Relaxed structures: LuMo on amorphous HfO2

The learned potential PET-MAD made the oxide and the electrode by melting and quenching. DFT then relaxed the atoms toward forces of 0.1 eV/Å.

A periodic stack of oxide and electrode (Hf42Lu27Mo27O84), relaxed in r2SCAN:
180
Lattice="10.5 0 0 0 10.5 0 0 0 26.1299" pbc="T T T"
O 6.999 0.774 0.035
O 6.594 4.875 0.072
O 9.789 0.539 0.234
O 8.898 3.552 0.226
Hf 6.916 2.877 0.537
O 1.568 8.187 0.742
Hf 5.952 7.028 0.845
Hf 5.28 10.437 0.837
O 4.979 2.062 1.081
Hf 0.414 4.088 1.141
O 9.826 5.845 1.058
O 4.086 6.092 1.139
O 4.315 8.589 1.092
Hf 0.828 10.064 1.086
O 6.803 8.941 1.212
O 9.63 8.689 1.381
O 2.645 0.559 1.571
O 2.45 3.242 1.552
Hf 0.424 7.154 2.208
O 7.18 6.446 2.328
O 7.525 2.456 2.43
O 5.698 4.115 2.411
Hf 3.76 4.635 2.442
O 0.121 2.713 2.589
O 5.042 0.215 2.87
O 1.118 5.201 2.865
O 8.235 10.37 2.879
O 0.471 0.256 3.077
Hf 2.066 1.782 3.134
Hf 7.77 8.475 3.089
Hf 5.678 2.161 3.409
O 2.09 7.791 3.38
Hf 3.828 9.016 3.359
Hf 9.039 1.496 3.497
O 9.462 7.363 3.578
O 5.705 8.227 3.68
O 3.74 2.848 3.815
Hf 7.268 4.934 3.806
O 3.827 5.698 4.056
O 8.983 4.005 4.232
O 2.782 0.127 4.432
Hf 0.479 4.146 4.616
O 7.044 1.482 4.729
O 1.068 2.208 4.92
O 5.978 3.812 4.852
O 7.289 6.346 5.169
O 7.928 8.815 5.235
Hf 2.456 6.697 5.317
O 3.731 8.38 5.318
Hf 0.857 0.09 5.388
O 9.42 0.677 5.352
O 0.417 6.042 5.473
O 2.249 4.553 5.702
Hf 9.481 7.481 5.686
O 0.542 8.676 5.654
Hf 4.196 4.05 5.795
Hf 5.7 7.586 5.77
Hf 7.547 0.158 6.074
O 5.721 9.686 6.233
O 4.383 6.066 6.432
Hf 3.905 0.111 6.471
O 4.256 2.111 6.498
O 1.891 0.272 7.124
O 9.526 7.023 7.589
O 6.237 7.448 7.702
Lu 0.685 5.821 8.193
Lu 5.464 2.322 8.434
Lu 1.546 1.876 8.677
Lu 4.463 6.165 8.711
Lu 5.844 9.418 8.69
Lu 7.873 6.611 8.845
Lu 2.39 9.038 9.028
Lu 8.572 0.765 9.332
Mo 9.671 3.755 9.325
Mo 7.41 3.818 10.012
Lu 3.793 0.792 10.893
Mo 2 6.553 10.871
Lu 10.097 8.344 10.897
Mo 4.748 3.786 11.055
Mo 6.242 6.31 11.217
Mo 4.633 8.401 11.171
Mo 7.177 8.81 11.22
Mo 6.534 1.335 11.348
Mo 9.407 5.438 11.262
Mo 0.946 0.362 11.546
Lu 1.824 3.594 11.614
Lu 9.386 2.544 11.776
Mo 2.439 8.703 12.138
Mo 6.877 4.253 12.466
Mo 8.422 10.395 12.466
Lu 3.97 6.008 12.992
Mo 0.753 6.259 12.954
Mo 4.469 2.617 13.167
Lu 7.981 7.23 13.527
Mo 2.17 0.994 13.557
Lu 5.215 9.809 13.758
Mo 7.122 2.005 13.857
Mo 10.236 1.438 14.063
Lu 9.247 4.397 14.344
Lu 0.426 9.136 14.318
Lu 2.027 3.706 15.079
Lu 5.785 4.471 15.326
Mo 0.158 6.522 15.359
Lu 8.075 9.993 15.62
Mo 5.82 7.386 15.82
Lu 2.958 7.527 15.759
Mo 5.901 1.602 15.903
Mo 8.486 2.583 16.346
Mo 0.147 1.311 16.416
Lu 2.869 0.476 16.633
Mo 8.127 6.594 16.585
Mo 5.464 9.47 16.919
Lu 10.48 4.7 17.615
Mo 7.322 4.322 17.811
Lu 10.295 8.35 17.799
Mo 7.328 8.389 18.093
Lu 4.407 2.947 18.204
Lu 8.202 1.134 18.579
O 3.099 1.127 18.697
Lu 4.851 6.776 18.952
O 0.093 6.535 19.107
Hf 1.104 1.981 19.233
O 5.189 4.706 19.186
O 1.338 4 19.363
Hf 8.432 6.122 19.72
O 6.728 7.373 19.864
O 9.826 1.663 20.111
O 5.527 9.804 20.099
O 4.671 2.374 20.429
Hf 3.965 0.362 20.456
O 3.135 6.62 20.506
Hf 6.334 3.75 20.594
Hf 1.262 5.688 20.561
Hf 7.298 9.117 20.855
O 2.186 1.609 21.025
O 9.868 5.247 21.186
O 7.357 5.297 21.285
O 9.307 9.782 21.316
O 2.996 9.499 21.743
O 7.739 2.826 21.83
Hf 9.018 1.219 21.92
O 7.071 0.348 22.044
Hf 3.341 2.866 22.078
O 1.035 7.356 22.051
O 1.978 4.392 22.186
Hf 3.194 7.558 22.355
O 5.216 7.628 22.416
O 8.224 7.803 22.397
O 4.962 4.119 22.471
O 4.441 0.971 22.62
Hf 8.787 4.436 22.574
Hf 10.128 8.642 22.727
O 0.617 0.039 23.122
O 10.02 2.74 23.071
Hf 2.76 0.023 23.571
Hf 6.693 7.517 23.688
O 2.412 2.169 23.797
O 7.383 5.411 23.831
Hf 6.344 0.815 23.867
O 2.82 6.155 23.916
O 8.557 0.803 24.052
Hf 1.58 4.551 24.237
O 10.053 5.177 24.202
O 2.945 8.642 24.265
Hf 5.36 4.599 24.371
O 6.605 9.374 24.515
Hf 10.479 1.39 24.581
O 6.309 2.781 24.612
O 9.656 8.714 24.631
O 5.148 6.693 25.016
O 4.334 0.552 25.172
O 3.681 3.847 25.163
O 1.674 0.429 25.452
O 0.972 2.993 25.615
Hf 8.576 5.475 25.639
O 7.653 7.301 25.689
Hf 2.984 7.13 25.776
Hf 8.38 9.517 25.937
Hf 3.05 2.062 25.987
O 1.669 5.526 26.1

A periodic stack of oxide and electrode (Hf42Lu27Mo27O84), relaxed in r2SCAN:
180
Lattice="10.5 0 0 0 10.5 0 0 0 25.6929" pbc="T T T"
Hf 0.933 4.21 0.026
O 5.425 3.93 0.086
O 2.988 4.713 0.053
O 4.619 9.647 0.103
O 0.56 9.343 0.229
O 9.37 0.794 0.533
Hf 1.12 0.703 0.613
O 6.842 5.885 0.596
O 7.261 9.375 0.576
Hf 7.677 4.072 0.71
Hf 4.621 5.842 0.707
O 9.216 7.629 0.715
O 2.862 7.677 0.726
Hf 3.833 2.975 1.213
Hf 0.774 7.521 1.248
O 5.539 1.522 1.264
Hf 7.354 7.638 1.566
O 9.732 3.606 1.742
O 1.82 3.413 1.809
O 5.266 7.458 1.851
Hf 4.054 9.092 2.032
O 2.399 10.227 1.969
Hf 9.15 1.708 2.36
O 4.363 4.733 2.358
O 7.42 3.005 2.492
O 0.54 1.098 2.559
O 0.478 6.005 2.598
O 0.385 8.479 3.136
O 4.057 2.365 3.182
O 7.599 5.775 3.209
Hf 5.967 1.596 3.288
O 7.315 8.444 3.345
O 5.04 10.229 3.332
O 7.825 0.567 3.354
Hf 0.784 4.09 3.469
Hf 1.311 10.147 3.791
O 3.16 8.672 3.983
O 9.6 2.655 4.232
O 2.332 5.44 4.214
Hf 3.966 4.112 4.298
Hf 8.021 4.138 4.424
Hf 10.333 7 4.498
O 6.029 3.299 4.615
O 9.893 5.052 4.736
Hf 6.737 6.902 4.68
O 2.071 3.083 4.774
O 4.867 6.079 4.762
O 10.021 10.498 4.841
Hf 7.902 9.719 4.947
Hf 3.099 6.978 5.24
O 8.722 7.847 5.247
O 2.466 0.386 5.28
O 6.131 0.752 5.282
Hf 4.383 9.955 5.379
O 6.154 8.636 5.717
O 1.18 7.504 5.815
O 7.409 5.47 5.859
Hf 9.523 1.607 6.043
O 7.963 2.932 6.325
O 4.143 3.457 6.353
Hf 2.539 2.095 6.54
Hf 5.85 2.281 6.636
O 3.696 8.52 6.629
O 8.295 0.161 6.769
O 4.266 0.904 6.938
O 0.564 2.242 7.01
Lu 5.461 7.698 7.834
Lu 7.815 4.693 7.866
Lu 1.945 7.66 8.018
Lu 3.823 4.801 8.215
Lu 7.729 0.018 8.871
Lu 0.414 3.356 8.941
Lu 4.268 0.486 9.152
Mo 9.894 5.886 9.581
Mo 7.868 7.318 10.004
Mo 2.939 2.992 10.131
Mo 6.155 5.556 10.094
Mo 1.623 1.017 10.425
Mo 3.977 6.949 10.389
Mo 5.782 8.732 10.355
Lu 10.328 8.804 10.509
Mo 1.647 5.972 10.591
Mo 2.66 9.077 10.617
Lu 6.008 2.511 10.913
Mo 8.387 4.21 10.854
Mo 9.343 1.688 11.052
Mo 3.758 4.779 12.21
Lu 7.726 10.11 12.347
Lu 0.809 3.353 12.373
Lu 9.674 6.262 12.414
Mo 3.456 2.034 12.487
Lu 6.358 6.998 12.607
Mo 2.05 7.592 12.601
Lu 4.364 9.657 12.842
Lu 0.908 0.051 13.022
Mo 8.399 2.728 12.989
Mo 5.669 4.424 13.641
Mo 1.802 5.574 13.966
Lu 5.951 1.732 14.549
Lu 9.695 8.333 14.635
Mo 9.161 0.863 14.736
Mo 3.997 6.583 14.726
Mo 2.87 1.266 14.761
Mo 3.535 3.755 14.897
Lu 8.294 4.927 15.096
Mo 2.448 8.537 15.109
Mo 6.291 7.41 15.486
Mo 4.611 9.583 15.637
Mo 7.529 9.772 15.72
Lu 0.65 3.315 15.775
Lu 1.007 0.125 16.764
Lu 0.916 6.554 16.833
Lu 5.564 4.679 16.91
Lu 8.011 1.807 17.2
Lu 3.91 1.435 17.5
Mo 7.642 7.087 17.519
Lu 3.981 7.521 17.636
Mo 9.334 9.166 17.599
Lu 9.06 4.823 18.352
O 9.886 7.065 18.439
Lu 6.382 9.476 18.46
O 2.237 0.347 18.676
O 4.389 5.439 18.678
O 2.118 6.892 18.746
Hf 2.524 4.75 19.196
O 7.813 1.721 19.417
Hf 1.194 8.723 19.379
O 3.805 2.73 19.482
Hf 5.97 6.293 19.723
O 4.953 8.191 19.749
Hf 9.115 0.223 19.899
O 5.397 0.373 19.87
O 1.239 3.219 19.891
Hf 5.881 2.365 19.956
O 6.67 4.344 19.986
Hf 8.777 7.683 20.128
Hf 2.133 1.5 20.369
O 9.464 4.484 20.363
O 0.49 0.139 20.792
O 7.937 9.411 20.766
O 0.157 8.002 20.98
O 2.544 9.127 20.974
O 2.098 5.253 21.181
Hf 4.438 9.583 21.153
O 7.313 6.638 21.334
O 3.647 0.96 21.694
Hf 7.913 4.401 21.654
Hf 0.47 4.011 21.784
O 4.722 6.06 21.837
O 6.545 2.778 21.953
O 1.508 2.251 22.268
O 9.238 2.911 22.488
O 9.542 5.52 22.538
Hf 0.909 9.172 22.537
Hf 3.031 5.587 22.947
O 5.018 8.78 22.945
Hf 6.143 6.948 23.041
O 3.891 3.618 23.267
O 2.273 7.5 23.251
O 6.896 5.016 23.449
Hf 2.996 1.685 23.508
O 10.229 0.091 23.6
O 1.334 4.55 23.609
O 10.171 8.093 23.712
Hf 5.788 3.265 23.755
O 2.442 10.123 23.782
O 5.047 1.363 24.023
O 7.784 0.206 24.108
Hf 9.221 1.776 24.114
O 7.725 7.635 24.155
Hf 9.328 6.318 24.28
O 4.578 6.647 24.445
Hf 3.509 8.517 24.478
O 0.496 2.317 25.028
Hf 9.056 9.326 24.97
O 7.402 2.499 25.061
O 9.201 4.456 25.153
Hf 6.199 0.436 25.401
O 0.573 6.19 25.479
O 2.866 1.683 25.63

A periodic stack of oxide and electrode (Hf42Lu27Mo27O84), relaxed in r2SCAN:
180
Lattice="10.5 0 0 0 10.5 0 0 0 25.7834" pbc="T T T"
Hf 4.947 1.462 0.087
Hf 2.706 8.738 0.084
Hf 7.607 4.526 0.164
Hf 10.413 1.526 0.304
Hf 4.851 6.355 0.281
O 1.397 0.138 0.501
O 6.477 8.417 0.643
O 3.972 10.246 0.811
O 9.242 8.065 0.888
O 0.927 5.276 1.236
O 1.36 2.718 1.38
O 1.203 7.961 1.376
O 6.305 5.453 1.517
O 6.278 0.646 1.567
O 3.647 4.948 1.585
O 4.027 7.751 1.701
O 3.984 2.184 1.784
O 8.87 4.828 1.825
O 9.553 2.078 2.111
Hf 5.444 9.327 2.136
Hf 2.478 0.781 2.183
Hf 2.338 6.485 2.289
Hf 0.068 3.896 2.621
Hf 7.731 1.381 2.738
O 6.802 3.229 2.656
Hf 4.874 3.749 2.787
Hf 9.919 8.347 2.806
O 0.717 9.934 3.044
O 8.25 9.893 2.971
O 3.671 9.994 3.279
Hf 7.599 5.225 3.435
O 0.573 6.76 3.591
O 1.9 4.534 3.696
O 8.443 7.022 3.74
O 1.911 1.454 3.974
O 5.54 5.281 3.999
O 5.888 9.019 4.136
O 9.133 4.038 4.237
O 3.076 7.189 4.22
O 6.63 1.171 4.404
O 4.306 2.764 4.427
Hf 0.547 0.056 4.931
O 9.217 1.073 5.004
Hf 3.861 8.937 4.988
O 9.643 8.965 4.98
Hf 7.672 9.894 5.021
Hf 2.33 3.01 5.228
Hf 1.716 5.995 5.219
O 7.415 5.666 5.744
Hf 9.862 2.921 5.783
Hf 8.911 7.073 5.863
Hf 5.43 1.812 5.976
Hf 5.341 5.691 5.964
O 1.979 9.465 5.972
O 3.399 5.013 6.079
O 0.916 4.281 6.184
O 0.993 1.628 6.329
O 4.817 7.618 6.31
O 4.414 10.432 6.348
O 0.423 6.967 6.379
O 5.961 3.639 6.525
O 7.589 8.402 6.49
O 6.91 0.377 6.767
O 3.509 2.411 6.86
Lu 2.601 0.585 7.513
Lu 5.772 9.079 7.627
Lu 7.689 4.287 7.728
Mo 10.467 5.292 7.93
Lu 1.16 8.126 8.123
Lu 3.457 4.2 8.248
Lu 8.106 0.606 8.542
Lu 8.81 7.402 9.389
Lu 0.093 2.45 9.874
Mo 1.228 5.563 9.901
Mo 5.838 5.19 9.969
Mo 2.379 10.277 10.238
Lu 3.922 7.768 10.256
Mo 10.334 9.871 10.318
Mo 6.855 2.449 10.41
Mo 5.267 0.193 10.498
Mo 6.829 8.843 10.552
Lu 8.802 4.812 10.996
Lu 3.352 2.322 11.096
Mo 3.452 5.15 11.183
Mo 1.028 7.829 11.152
Mo 8.142 0.316 11.53
Mo 6.378 6.503 11.868
Mo 6.039 3.857 12.256
Mo 0.572 0.547 12.563
Mo 3.112 10.07 12.558
Mo 5.73 1.325 12.793
Lu 9.155 8.244 12.768
Mo 8.665 2.468 12.884
Lu 0.924 3.794 12.865
Lu 2.809 6.947 13.329
Lu 5.927 8.863 13.338
Mo 3.783 3.931 13.56
Mo 7.97 5.248 13.848
Mo 2.927 1.556 14.196
Lu 8.128 0.293 14.706
Mo 0.325 1.33 14.931
Lu 0.005 6.294 14.86
Mo 1.174 9.434 14.892
Lu 6.234 3.167 15.018
Mo 3.692 9.001 15.089
Mo 9.338 3.374 15.227
Mo 7.757 7.314 15.215
Mo 5.003 0.607 15.279
Lu 5.131 6.131 15.536
Lu 2.109 3.734 16.032
Lu 9.608 8.616 16.942
Mo 7.628 2.108 16.993
Lu 2.323 7.384 17.086
Lu 2.688 0.121 17.171
Lu 8.103 5.213 17.221
Lu 6.274 9.091 17.168
Lu 10.126 1.406 17.829
Lu 5.024 2.784 18.032
O 10.294 7.553 18.806
O 2.706 8.628 18.829
O 1.391 0.663 18.909
O 3.154 3.237 19.36
Hf 7.944 2.934 19.504
O 8.341 5.203 19.504
O 4.298 0.669 19.577
O 6.246 8.593 19.554
Hf 0.776 9.188 19.606
O 9.798 2.203 19.902
O 5.904 3.138 19.984
Hf 6.581 6.571 20.034
O 4.52 6.765 20.075
Hf 3.272 5.081 20.203
O 1.349 5.414 20.232
Hf 2.522 1.582 20.307
Hf 4.175 8.892 20.275
Hf 10.08 6.275 20.445
O 7.452 1.027 20.6
O 9.601 9.928 20.59
O 2.28 9.993 20.966
Hf 5.557 1.543 21.135
O 8.206 7.484 21.139
O 0.671 7.833 21.314
Hf 7.674 9.526 21.327
Hf 9.904 1.16 21.666
O 5.59 9.965 21.657
O 1.229 2.178 21.77
O 3.957 4.53 21.93
O 6.451 5.705 21.932
O 3.689 1.587 22.046
O 3.693 8.266 22.154
O 9.546 5.436 22.285
Hf 1.727 8.867 22.659
O 6.104 2.549 22.831
O 9.04 2.56 22.757
O 8.282 0.132 22.877
O 0.673 0.072 23.057
Hf 7.974 6.466 23.212
Hf 5.457 4.464 23.258
O 6.868 8.349 23.43
Hf 2.256 1.427 23.48
Hf 5.014 9.22 23.529
Hf 9.933 4.09 23.792
O 3.104 10.093 23.999
Hf 7.637 1.837 24.089
O 9.257 7.863 24.145
O 1.08 5.178 24.441
O 5.996 0.297 24.507
O 0.853 2.583 24.532
O 1.399 8.039 24.458
O 6.447 5.866 24.665
O 4.093 4.904 24.782
O 4.294 7.896 24.834
O 3.41 2.38 24.896
O 9.091 5.589 24.983
Hf 8.032 9.018 25.26
O 8.995 2.975 25.387
O 8.743 0.407 25.535
O 6.331 2.915 25.52
Hf 0.192 6.845 25.555
Hf 2.353 4.226 25.699
